Relaxed structures from a DFT study of Co at the Σ11 (113)[1-10] symmetric tilt grain boundary in fcc Cu

They can include metastable forms and reference structures, such as a clean host or a free molecule. Learned potentials proposed many of the starting structures, and made any amorphous part.

A periodic cell (CoCu175, net moment 1.8 μB), relaxed in r2SCAN with the first 24 atoms held:
176
Lattice="5.0567 -8.3857 0 5.0567 8.3857 0 0 0 24.0057" pbc="T T T"
Cu 5.689 -6.271 0
Cu 1.896 -2.078 0
Cu 4.424 -2.078 0
Cu 6.953 -2.078 0
Cu 3.16 2.115 0
Cu 5.689 2.115 0
Cu 8.217 2.115 0
Cu 4.424 6.308 0
Cu 3.16 -3.997 1.195
Cu 5.689 -3.997 1.195
Cu 1.896 0.196 1.195
Cu 4.425 0.196 1.195
Cu 6.953 0.196 1.195
Cu 9.481 0.196 1.195
Cu 3.16 4.389 1.195
Cu 5.689 4.389 1.195
Cu 3.16 -3.997 22.811
Cu 5.689 -3.997 22.811
Cu 1.896 0.196 22.811
Cu 4.425 0.196 22.811
Cu 6.953 0.196 22.811
Cu 9.481 0.196 22.811
Cu 3.16 4.389 22.811
Cu 5.689 4.389 22.811
Cu 4.428 -5.915 2.202
Cu 3.163 -1.722 2.203
Cu 5.692 -1.722 2.203
Cu 8.22 -1.722 2.203
Cu 1.899 2.471 2.203
Cu 4.428 2.471 2.203
Cu 6.957 2.471 2.202
Cu 5.692 6.664 2.203
Cu 4.43 -3.625 3.326
Cu 6.959 -3.624 3.327
Cu 0.637 0.568 3.327
Cu 3.166 0.568 3.327
Cu 5.695 0.568 3.327
Cu 8.223 0.568 3.327
Cu 4.43 4.761 3.327
Cu 6.958 4.761 3.327
Cu 5.698 -5.537 4.372
Cu 1.906 -1.344 4.373
Cu 4.434 -1.344 4.373
Cu 6.963 -1.344 4.374
Cu 3.17 2.85 4.372
Cu 5.699 2.849 4.372
Cu 8.227 2.848 4.373
Cu 4.433 7.042 4.374
Cu 3.173 -3.246 5.472
Cu 5.7 -3.245 5.471
Cu 1.909 0.948 5.471
Cu 4.437 0.947 5.47
Cu 6.965 0.948 5.472
Cu 9.494 0.948 5.473
Cu 3.173 5.14 5.474
Cu 5.702 5.141 5.472
Cu 4.44 -5.154 6.53
Cu 6.969 -5.153 6.529
Cu 0.649 -0.959 6.53
Cu 3.177 -0.962 6.53
Cu 5.705 -0.96 6.53
Cu 8.233 -0.959 6.53
Cu 4.441 3.232 6.529
Cu 6.97 3.231 6.529
Cu 5.71 -7.053 7.631
Cu 1.916 -2.862 7.629
Cu 4.443 -2.862 7.629
Cu 6.971 -2.861 7.629
Cu 3.18 1.328 7.629
Cu 5.706 1.332 7.63
Cu 8.236 1.331 7.63
Cu 4.444 5.525 7.628
Cu 3.183 -4.775 8.676
Cu 5.71 -4.773 8.677
Cu 1.918 -0.584 8.677
Cu 4.448 -0.584 8.677
Cu 6.975 -0.58 8.677
Cu 9.504 -0.58 8.677
Co 3.184 3.611 8.681
Cu 5.713 3.611 8.676
Cu 4.45 -6.678 9.801
Cu 3.187 -2.485 9.8
Cu 5.717 -2.486 9.8
Cu 8.242 -2.484 9.802
Cu 1.922 1.707 9.801
Cu 4.452 1.706 9.8
Cu 6.98 1.707 9.801
Cu 5.713 5.899 9.799
Cu 4.448 -4.402 10.81
Cu 6.976 -4.402 10.813
Cu 0.657 -0.212 10.809
Cu 3.186 -0.212 10.809
Cu 5.715 -0.211 10.81
Cu 8.243 -0.209 10.81
Cu 4.454 3.983 10.812
Cu 6.981 3.983 10.809
Cu 5.722 -6.323 12.004
Cu 1.929 -2.129 12.003
Cu 4.458 -2.129 12.003
Cu 6.986 -2.128 12.006
Cu 3.195 2.065 12.002
Cu 5.723 2.063 12.004
Cu 8.251 2.065 12.005
Cu 4.458 6.257 12.005
Cu 4.46 -4.402 13.198
Cu 6.987 -4.403 13.201
Cu 0.667 -0.209 13.198
Cu 3.194 -0.209 13.198
Cu 5.722 -0.209 13.198
Cu 8.251 -0.21 13.199
Cu 4.458 3.983 13.201
Cu 6.986 3.984 13.197
Cu 4.456 -6.678 14.207
Cu 3.191 -2.484 14.206
Cu 5.72 -2.484 14.207
Cu 8.248 -2.485 14.208
Cu 1.928 1.708 14.207
Cu 4.455 1.708 14.207
Cu 6.984 1.708 14.207
Cu 5.72 5.902 14.207
Cu 3.188 -4.774 15.329
Cu 5.716 -4.774 15.332
Cu 1.924 -0.581 15.331
Cu 4.452 -0.581 15.33
Cu 6.98 -0.581 15.331
Cu 9.509 -0.581 15.331
Cu 3.188 3.611 15.332
Cu 5.717 3.611 15.332
Cu 5.712 -7.055 16.377
Cu 1.92 -2.862 16.376
Cu 4.448 -2.862 16.376
Cu 6.976 -2.862 16.377
Cu 3.184 1.33 16.377
Cu 5.712 1.331 16.377
Cu 8.24 1.331 16.377
Cu 4.448 5.523 16.377
Cu 4.443 -5.154 17.477
Cu 6.973 -5.154 17.477
Cu 0.652 -0.961 17.477
Cu 3.18 -0.961 17.476
Cu 5.708 -0.961 17.477
Cu 8.237 -0.961 17.476
Cu 4.444 3.232 17.477
Cu 6.973 3.232 17.477
Cu 3.175 -3.245 18.532
Cu 5.703 -3.245 18.533
Cu 1.911 0.947 18.533
Cu 4.44 0.947 18.533
Cu 6.968 0.947 18.533
Cu 9.496 0.947 18.533
Cu 3.175 5.14 18.533
Cu 5.704 5.14 18.533
Cu 5.7 -5.537 19.632
Cu 1.908 -1.344 19.633
Cu 4.436 -1.344 19.633
Cu 6.964 -1.344 19.633
Cu 3.172 2.849 19.633
Cu 5.7 2.848 19.633
Cu 8.229 2.849 19.634
Cu 4.436 7.041 19.633
Cu 4.431 -3.625 20.679
Cu 6.96 -3.625 20.679
Cu 0.639 0.568 20.679
Cu 3.167 0.568 20.679
Cu 5.695 0.567 20.679
Cu 8.224 0.568 20.679
Cu 4.431 4.76 20.679
Cu 6.96 4.76 20.679
Cu 4.428 -5.915 21.803
Cu 3.163 -1.722 21.803
Cu 5.692 -1.722 21.803
Cu 8.22 -1.722 21.803
Cu 1.899 2.471 21.803
Cu 4.428 2.471 21.803
Cu 6.956 2.471 21.803
Cu 5.692 6.664 21.803

A periodic cell (CoCu175, net moment 1.9 μB), relaxed in r2SCAN with the first 24 atoms held:
176
Lattice="5.0567 -8.3857 0 5.0567 8.3857 0 0 0 24.0057" pbc="T T T"
Cu 5.689 -6.271 0
Cu 1.896 -2.078 0
Cu 4.424 -2.078 0
Cu 6.953 -2.078 0
Cu 3.16 2.115 0
Cu 5.689 2.115 0
Cu 8.217 2.115 0
Cu 4.424 6.308 0
Cu 3.16 -3.997 1.195
Cu 5.689 -3.997 1.195
Cu 1.896 0.196 1.195
Cu 4.425 0.196 1.195
Cu 6.953 0.196 1.195
Cu 9.481 0.196 1.195
Cu 3.16 4.389 1.195
Cu 5.689 4.389 1.195
Cu 3.16 -3.997 22.811
Cu 5.689 -3.997 22.811
Cu 1.896 0.196 22.811
Cu 4.425 0.196 22.811
Cu 6.953 0.196 22.811
Cu 9.481 0.196 22.811
Cu 3.16 4.389 22.811
Cu 5.689 4.389 22.811
Cu 4.428 -5.914 2.203
Cu 3.163 -1.722 2.203
Cu 5.692 -1.722 2.203
Cu 8.22 -1.722 2.203
Cu 1.899 2.471 2.203
Cu 4.428 2.471 2.203
Cu 6.956 2.472 2.203
Cu 5.691 6.664 2.203
Cu 4.43 -3.624 3.327
Cu 6.958 -3.625 3.327
Cu 0.637 0.569 3.327
Cu 3.166 0.569 3.326
Cu 5.695 0.569 3.326
Cu 8.222 0.569 3.326
Cu 4.43 4.762 3.327
Cu 6.958 4.762 3.327
Cu 5.698 -5.536 4.374
Cu 1.905 -1.343 4.373
Cu 4.434 -1.343 4.373
Cu 6.962 -1.343 4.374
Cu 5.698 2.85 4.373
Cu 8.226 2.85 4.373
Cu 3.169 2.85 4.374
Cu 4.433 7.043 4.373
Cu 3.172 -3.244 5.472
Cu 5.701 -3.244 5.472
Cu 1.908 0.949 5.47
Cu 4.437 0.949 5.471
Cu 6.965 0.948 5.471
Cu 9.493 0.949 5.471
Cu 3.172 5.141 5.473
Cu 5.7 5.142 5.472
Cu 4.439 -5.152 6.529
Cu 6.968 -5.152 6.533
Cu 0.648 -0.96 6.529
Cu 3.176 -0.96 6.529
Cu 5.704 -0.96 6.53
Cu 8.233 -0.959 6.531
Cu 4.441 3.234 6.53
Cu 6.968 3.233 6.53
Cu 5.707 -7.054 7.628
Cu 1.914 -2.862 7.628
Cu 4.442 -2.86 7.629
Cu 6.971 -2.859 7.63
Cu 3.179 1.332 7.628
Cu 5.708 1.331 7.628
Cu 8.235 1.332 7.629
Cu 4.444 5.527 7.629
Cu 3.18 -4.773 8.676
Cu 5.708 -4.771 8.677
Cu 1.918 -0.582 8.676
Cu 4.444 -0.579 8.676
Cu 6.974 -0.58 8.676
Cu 9.505 -0.578 8.677
Cu 3.182 3.614 8.676
Cu 5.711 3.613 8.676
Cu 4.448 -6.676 9.801
Cu 3.185 -2.486 9.8
Cu 5.712 -2.481 9.8
Cu 8.243 -2.481 9.8
Co 1.922 1.71 9.802
Cu 4.452 1.707 9.8
Cu 6.978 1.709 9.8
Cu 5.713 5.9 9.801
Cu 4.451 -4.403 10.809
Cu 6.977 -4.395 10.81
Cu 0.657 -0.211 10.811
Cu 3.186 -0.212 10.811
Cu 5.716 -0.209 10.81
Cu 8.241 -0.209 10.81
Cu 4.447 3.981 10.808
Cu 6.978 3.984 10.81
Cu 5.721 -6.322 12.005
Cu 1.928 -2.131 12.004
Cu 4.457 -2.13 12.005
Cu 6.985 -2.125 12.005
Cu 3.192 2.063 12.005
Cu 5.722 2.065 12.005
Cu 8.248 2.066 12.005
Cu 4.456 6.255 12.005
Cu 4.455 -4.403 13.2
Cu 6.985 -4.399 13.199
Cu 0.664 -0.209 13.198
Cu 3.191 -0.209 13.198
Cu 5.719 -0.208 13.199
Cu 8.249 -0.208 13.199
Cu 4.456 3.982 13.199
Cu 6.984 3.984 13.199
Cu 4.453 -6.677 14.209
Cu 3.189 -2.484 14.207
Cu 5.718 -2.484 14.207
Cu 8.246 -2.484 14.207
Cu 1.925 1.71 14.208
Cu 4.454 1.709 14.209
Cu 6.982 1.708 14.208
Cu 5.718 5.902 14.207
Cu 3.185 -4.773 15.332
Cu 5.714 -4.773 15.33
Cu 1.922 -0.581 15.332
Cu 4.45 -0.581 15.33
Cu 6.979 -0.581 15.331
Cu 9.508 -0.58 15.331
Cu 3.186 3.612 15.33
Cu 5.715 3.613 15.332
Cu 5.71 -7.055 16.377
Cu 1.918 -2.862 16.377
Cu 4.446 -2.862 16.377
Cu 6.974 -2.862 16.378
Cu 3.182 1.331 16.377
Cu 5.711 1.331 16.378
Cu 8.238 1.331 16.378
Cu 4.446 5.524 16.377
Cu 4.443 -5.154 17.476
Cu 6.971 -5.154 17.476
Cu 0.65 -0.961 17.477
Cu 3.179 -0.961 17.477
Cu 5.706 -0.96 17.476
Cu 8.235 -0.961 17.477
Cu 4.442 3.232 17.476
Cu 6.971 3.232 17.478
Cu 3.174 -3.245 18.533
Cu 5.702 -3.245 18.533
Cu 1.91 0.948 18.533
Cu 4.438 0.948 18.533
Cu 6.967 0.948 18.535
Cu 9.495 0.948 18.533
Cu 3.174 5.141 18.534
Cu 5.702 5.14 18.533
Cu 5.699 -5.537 19.633
Cu 1.906 -1.344 19.633
Cu 4.435 -1.344 19.633
Cu 6.963 -1.344 19.633
Cu 3.17 2.849 19.633
Cu 5.699 2.849 19.633
Cu 8.228 2.849 19.633
Cu 4.435 7.041 19.633
Cu 4.431 -3.625 20.679
Cu 6.959 -3.625 20.679
Cu 0.638 0.568 20.679
Cu 3.167 0.568 20.679
Cu 5.694 0.568 20.679
Cu 8.223 0.568 20.679
Cu 4.431 4.76 20.679
Cu 6.959 4.761 20.679
Cu 4.427 -5.914 21.803
Cu 3.163 -1.722 21.803
Cu 5.691 -1.722 21.803
Cu 8.22 -1.722 21.803
Cu 1.899 2.471 21.803
Cu 4.427 2.471 21.803
Cu 6.955 2.471 21.802
Cu 5.691 6.664 21.803

A periodic cell (CoCu175, net moment 1.9 μB), relaxed in r2SCAN with the first 24 atoms held:
176
Lattice="5.0567 -8.3857 0 5.0567 8.3857 0 0 0 24.0057" pbc="T T T"
Cu 5.689 -6.271 0
Cu 1.896 -2.078 0
Cu 4.424 -2.078 0
Cu 6.953 -2.078 0
Cu 3.16 2.115 0
Cu 5.689 2.115 0
Cu 8.217 2.115 0
Cu 4.424 6.308 0
Cu 3.16 -3.997 1.195
Cu 5.689 -3.997 1.195
Cu 1.896 0.196 1.195
Cu 4.425 0.196 1.195
Cu 6.953 0.196 1.195
Cu 9.481 0.196 1.195
Cu 3.16 4.389 1.195
Cu 5.689 4.389 1.195
Cu 3.16 -3.997 22.811
Cu 5.689 -3.997 22.811
Cu 1.896 0.196 22.811
Cu 4.425 0.196 22.811
Cu 6.953 0.196 22.811
Cu 9.481 0.196 22.811
Cu 3.16 4.389 22.811
Cu 5.689 4.389 22.811
Cu 4.427 -5.915 2.203
Cu 3.163 -1.722 2.203
Cu 5.691 -1.722 2.203
Cu 8.22 -1.722 2.203
Cu 1.899 2.471 2.203
Cu 4.427 2.471 2.203
Cu 6.956 2.471 2.202
Cu 5.691 6.664 2.203
Cu 4.43 -3.624 3.327
Cu 6.958 -3.625 3.327
Cu 0.637 0.568 3.327
Cu 3.165 0.568 3.327
Cu 5.694 0.568 3.327
Cu 8.222 0.568 3.327
Cu 4.43 4.761 3.327
Cu 6.958 4.762 3.327
Cu 5.697 -5.536 4.372
Cu 1.905 -1.343 4.373
Cu 4.433 -1.343 4.374
Cu 6.962 -1.344 4.373
Cu 3.169 2.849 4.372
Cu 5.698 2.849 4.372
Cu 8.226 2.849 4.372
Cu 4.433 7.042 4.374
Cu 3.172 -3.245 5.472
Cu 5.7 -3.244 5.474
Cu 1.908 0.948 5.472
Cu 4.436 0.949 5.473
Cu 6.965 0.948 5.471
Cu 9.493 0.949 5.472
Cu 3.172 5.141 5.473
Cu 5.701 5.141 5.472
Cu 4.439 -5.153 6.528
Cu 6.968 -5.152 6.527
Cu 0.647 -0.96 6.53
Cu 3.176 -0.96 6.53
Cu 5.705 -0.96 6.53
Cu 8.232 -0.96 6.53
Cu 4.44 3.233 6.529
Cu 6.968 3.231 6.528
Cu 5.707 -7.053 7.629
Cu 1.914 -2.862 7.628
Cu 4.442 -2.861 7.628
Cu 6.971 -2.859 7.633
Cu 3.178 1.332 7.629
Cu 5.707 1.329 7.629
Cu 8.235 1.329 7.629
Cu 4.443 5.525 7.629
Cu 3.181 -4.774 8.673
Cu 5.712 -4.772 8.674
Cu 1.917 -0.581 8.676
Cu 4.446 -0.581 8.676
Cu 6.974 -0.583 8.679
Cu 9.503 -0.58 8.676
Cu 3.179 3.614 8.675
Cu 5.711 3.611 8.673
Cu 4.451 -6.675 9.799
Cu 3.183 -2.483 9.799
Cu 5.712 -2.488 9.804
Cu 8.244 -2.487 9.804
Cu 1.92 1.706 9.803
Cu 4.446 1.71 9.798
Cu 6.976 1.708 9.799
Cu 5.716 5.902 9.799
Cu 4.443 -4.404 10.806
Co 6.978 -4.416 10.834
Cu 0.655 -0.213 10.81
Cu 3.186 -0.212 10.809
Cu 5.711 -0.208 10.809
Cu 8.243 -0.207 10.809
Cu 4.457 3.981 10.805
Cu 6.979 3.983 10.807
Cu 5.716 -6.326 12.008
Cu 1.928 -2.13 12.004
Cu 4.457 -2.131 12.004
Cu 6.984 -2.126 12.004
Cu 3.195 2.062 12.007
Cu 5.722 2.063 12.003
Cu 8.246 2.063 12.004
Cu 4.456 6.254 12.003
Cu 4.459 -4.401 13.196
Cu 6.984 -4.399 13.216
Cu 0.662 -0.213 13.199
Cu 3.195 -0.212 13.199
Cu 5.721 -0.206 13.197
Cu 8.25 -0.206 13.198
Cu 4.454 3.984 13.195
Cu 6.985 3.984 13.196
Cu 4.453 -6.677 14.209
Cu 3.189 -2.485 14.208
Cu 5.717 -2.481 14.208
Cu 8.248 -2.482 14.208
Cu 1.926 1.708 14.206
Cu 4.455 1.709 14.208
Cu 6.982 1.711 14.208
Cu 5.718 5.9 14.208
Cu 3.187 -4.773 15.33
Cu 5.713 -4.774 15.337
Cu 1.922 -0.58 15.331
Cu 4.451 -0.581 15.331
Cu 6.979 -0.579 15.33
Cu 9.508 -0.581 15.331
Cu 3.188 3.612 15.337
Cu 5.714 3.613 15.329
Cu 5.711 -7.055 16.377
Cu 1.918 -2.861 16.378
Cu 4.446 -2.861 16.377
Cu 6.975 -2.861 16.376
Cu 3.183 1.331 16.377
Cu 5.711 1.332 16.378
Cu 8.239 1.331 16.377
Cu 4.447 5.524 16.377
Cu 4.442 -5.153 17.478
Cu 6.971 -5.155 17.479
Cu 0.65 -0.961 17.477
Cu 3.179 -0.96 17.477
Cu 5.707 -0.96 17.477
Cu 8.235 -0.96 17.477
Cu 4.444 3.233 17.478
Cu 6.971 3.233 17.476
Cu 3.174 -3.245 18.534
Cu 5.703 -3.245 18.533
Cu 1.911 0.947 18.534
Cu 4.439 0.948 18.533
Cu 6.967 0.948 18.534
Cu 9.495 0.948 18.533
Cu 3.174 5.14 18.533
Cu 5.703 5.141 18.534
Cu 5.699 -5.537 19.634
Cu 1.907 -1.344 19.633
Cu 4.435 -1.344 19.633
Cu 6.963 -1.344 19.633
Cu 3.171 2.849 19.634
Cu 5.7 2.849 19.634
Cu 8.227 2.849 19.634
Cu 4.435 7.042 19.633
Cu 4.431 -3.625 20.679
Cu 6.959 -3.625 20.679
Cu 0.638 0.568 20.679
Cu 3.167 0.568 20.679
Cu 5.695 0.568 20.679
Cu 8.223 0.568 20.679
Cu 4.431 4.761 20.679
Cu 6.959 4.761 20.679
Cu 4.427 -5.915 21.803
Cu 3.163 -1.722 21.803
Cu 5.691 -1.722 21.803
Cu 8.22 -1.722 21.803
Cu 1.899 2.471 21.803
Cu 4.427 2.471 21.803
Cu 6.956 2.471 21.804
Cu 5.691 6.664 21.803

A periodic cell (CoCu175, net moment 1.9 μB), relaxed in r2SCAN with the first 24 atoms held:
176
Lattice="5.0567 -8.3857 0 5.0567 8.3857 0 0 0 24.0057" pbc="T T T"
Cu 5.689 -6.271 0
Cu 1.896 -2.078 0
Cu 4.424 -2.078 0
Cu 6.953 -2.078 0
Cu 3.16 2.115 0
Cu 5.689 2.115 0
Cu 8.217 2.115 0
Cu 4.424 6.308 0
Cu 3.16 -3.997 1.195
Cu 5.689 -3.997 1.195
Cu 1.896 0.196 1.195
Cu 4.425 0.196 1.195
Cu 6.953 0.196 1.195
Cu 9.481 0.196 1.195
Cu 3.16 4.389 1.195
Cu 5.689 4.389 1.195
Cu 3.16 -3.997 22.811
Cu 5.689 -3.997 22.811
Cu 1.896 0.196 22.811
Cu 4.425 0.196 22.811
Cu 6.953 0.196 22.811
Cu 9.481 0.196 22.811
Cu 3.16 4.389 22.811
Cu 5.689 4.389 22.811
Cu 4.427 -5.915 2.202
Cu 3.163 -1.721 2.203
Cu 5.691 -1.722 2.203
Cu 8.219 -1.722 2.203
Cu 1.899 2.471 2.203
Cu 4.427 2.471 2.203
Cu 6.955 2.471 2.203
Cu 5.691 6.664 2.203
Cu 4.429 -3.625 3.327
Cu 6.957 -3.625 3.327
Cu 0.636 0.569 3.327
Cu 3.164 0.569 3.327
Cu 5.693 0.568 3.326
Cu 8.222 0.568 3.327
Cu 4.429 4.761 3.327
Cu 6.957 4.761 3.326
Cu 5.696 -5.537 4.373
Cu 1.904 -1.343 4.373
Cu 4.432 -1.344 4.373
Cu 6.96 -1.344 4.373
Cu 3.168 2.849 4.373
Cu 5.697 2.85 4.373
Cu 8.225 2.849 4.373
Cu 4.432 7.042 4.373
Cu 3.171 -3.245 5.472
Cu 5.699 -3.245 5.473
Cu 1.906 0.948 5.473
Cu 4.435 0.948 5.471
Cu 6.962 0.948 5.47
Cu 9.492 0.948 5.473
Cu 3.17 5.141 5.472
Cu 5.699 5.141 5.472
Cu 4.438 -5.153 6.53
Cu 6.966 -5.153 6.53
Cu 0.646 -0.96 6.529
Cu 3.175 -0.961 6.53
Cu 5.702 -0.96 6.531
Cu 8.23 -0.961 6.53
Cu 4.438 3.233 6.529
Cu 6.966 3.233 6.529
Cu 5.705 -7.054 7.63
Cu 1.913 -2.862 7.628
Cu 4.441 -2.862 7.63
Cu 6.969 -2.862 7.631
Cu 3.177 1.332 7.627
Cu 5.704 1.331 7.627
Cu 8.231 1.332 7.626
Cu 4.441 5.524 7.628
Cu 3.178 -4.772 8.675
Cu 5.708 -4.777 8.677
Cu 1.915 -0.582 8.674
Cu 4.442 -0.579 8.676
Cu 6.972 -0.579 8.676
Cu 9.499 -0.581 8.673
Cu 3.181 3.614 8.675
Cu 5.708 3.613 8.675
Cu 4.439 -6.678 9.795
Cu 3.184 -2.482 9.8
Cu 5.711 -2.481 9.799
Cu 8.24 -2.481 9.8
Cu 1.922 1.709 9.799
Cu 4.448 1.71 9.798
Cu 6.971 1.71 9.798
Cu 5.712 5.902 9.798
Cu 4.452 -4.404 10.808
Cu 6.974 -4.401 10.807
Cu 0.651 -0.211 10.805
Cu 3.18 -0.207 10.81
Cu 5.709 -0.209 10.809
Cu 8.236 -0.206 10.81
Cu 4.447 3.986 10.809
Cu 6.976 3.987 10.809
Co 5.718 -6.354 12.004
Cu 1.926 -2.126 12.003
Cu 4.455 -2.129 12.004
Cu 6.983 -2.13 12.004
Cu 3.195 2.072 12.004
Cu 5.72 2.066 12.004
Cu 8.244 2.073 12.002
Cu 4.456 6.261 12.003
Cu 4.458 -4.399 13.201
Cu 6.98 -4.404 13.199
Cu 0.667 -0.21 13.201
Cu 3.195 -0.207 13.196
Cu 5.723 -0.208 13.197
Cu 8.251 -0.205 13.196
Cu 4.456 3.987 13.198
Cu 6.986 3.987 13.198
Cu 4.45 -6.675 14.208
Cu 3.189 -2.48 14.208
Cu 5.718 -2.48 14.209
Cu 8.246 -2.481 14.207
Cu 1.934 1.707 14.212
Cu 4.458 1.71 14.209
Cu 6.981 1.711 14.208
Cu 5.718 5.902 14.208
Cu 3.185 -4.771 15.332
Cu 5.716 -4.775 15.331
Cu 1.923 -0.58 15.334
Cu 4.451 -0.578 15.331
Cu 6.981 -0.577 15.33
Cu 9.508 -0.58 15.332
Cu 3.188 3.614 15.332
Cu 5.715 3.614 15.331
Cu 5.711 -7.053 16.376
Cu 1.918 -2.861 16.378
Cu 4.447 -2.861 16.376
Cu 6.975 -2.861 16.376
Cu 3.185 1.332 16.381
Cu 5.712 1.332 16.379
Cu 8.239 1.333 16.378
Cu 4.446 5.525 16.378
Cu 4.443 -5.152 17.477
Cu 6.972 -5.152 17.477
Cu 0.651 -0.96 17.478
Cu 3.18 -0.96 17.478
Cu 5.708 -0.96 17.476
Cu 8.235 -0.96 17.477
Cu 4.444 3.233 17.478
Cu 6.972 3.233 17.478
Cu 3.175 -3.244 18.534
Cu 5.703 -3.244 18.533
Cu 1.91 0.948 18.533
Cu 4.44 0.948 18.536
Cu 6.967 0.948 18.535
Cu 9.496 0.949 18.533
Cu 3.175 5.142 18.534
Cu 5.703 5.142 18.534
Cu 5.7 -5.536 19.634
Cu 1.907 -1.343 19.634
Cu 4.436 -1.344 19.633
Cu 6.964 -1.343 19.633
Cu 3.171 2.849 19.633
Cu 5.7 2.85 19.634
Cu 8.228 2.849 19.633
Cu 4.435 7.042 19.634
Cu 4.431 -3.625 20.679
Cu 6.959 -3.625 20.679
Cu 0.638 0.568 20.679
Cu 3.166 0.568 20.679
Cu 5.695 0.568 20.68
Cu 8.224 0.568 20.679
Cu 4.431 4.761 20.679
Cu 6.96 4.761 20.679
Cu 4.427 -5.914 21.803
Cu 3.163 -1.721 21.803
Cu 5.691 -1.722 21.803
Cu 8.22 -1.721 21.803
Cu 1.899 2.471 21.803
Cu 4.427 2.471 21.803
Cu 6.956 2.471 21.803
Cu 5.691 6.664 21.803
